Relaxed structures from a DFT study of a free-standing (-101) film of 4 cation layers cut from monoclinic (P21/c) Hf0.5Zr0.5O2; Hf and Zr in alternate planes, bare

They can include metastable forms, forms that only their symmetry keeps from distorting, and reference structures, such as a clean host or a free molecule. Many lattices were held, and may come from another functional. Learned potentials proposed many of the starting structures, and made any amorphous part.

A film (4 Hf, 16 O and 4 Zr atoms), relaxed in r2SCAN+rVV10:
24
Lattice="5.2088 0 0 0 6.7262 0 0 0 21.1" pbc="T T F"
O 5.102 2.734 6.993
O 1.29 6.004 7.5
Zr 5.184 4.551 7.825
O 3.977 6.286 7.853
Hf 0.187 1.052 8.046
O 2.109 1.369 8.703
O 1.408 4.03 9.21
Zr 2.484 6.035 9.394
O 3.93 4.372 9.531
O 4.757 1.98 9.688
Hf 2.826 2.617 10.063
O 0.484 6.359 10.09
O 3.089 0.583 11.004
Hf 0.22 4.32 11.034
O 2.148 4.964 11.413
O 1.329 2.568 11.567
Zr 5.089 0.905 11.704
O 4.014 2.911 11.89
O 4.712 5.571 12.392
Hf 2.792 5.886 13.054
O 1.373 0.653 13.246
Zr 2.581 2.388 13.273
O 3.895 0.935 13.598
O 2.5 4.204 14.107

A film (4 Hf, 16 O and 4 Zr atoms), relaxed in r2SCAN+rVV10:
24
Lattice="5.2088 0 0 0 6.7262 0 0 0 21.1" pbc="T T F"
O 2.73 4.572 6.991
O 1.306 1.069 7.512
O 3.83 1.344 7.866
Hf 2.628 6.36 7.853
Zr 2.419 2.863 8.023
O 0.465 3.14 8.691
O 1.189 5.832 9.188
Hf 0.123 1.084 9.388
O 3.869 6.18 9.523
O 3.017 3.785 9.704
O 2.068 1.431 10.134
Zr 4.976 4.395 10.051
O 4.673 2.312 10.972
Zr 2.371 6.08 11.052
O 0.409 6.683 11.396
O 1.268 4.292 11.579
Hf 2.729 2.662 11.714
O 3.794 4.639 11.912
O 3.069 0.605 12.415
Zr 5.024 0.885 13.077
O 1.226 2.404 13.235
Hf 0.024 4.114 13.249
O 3.911 2.679 13.591
O 0.128 5.902 14.109
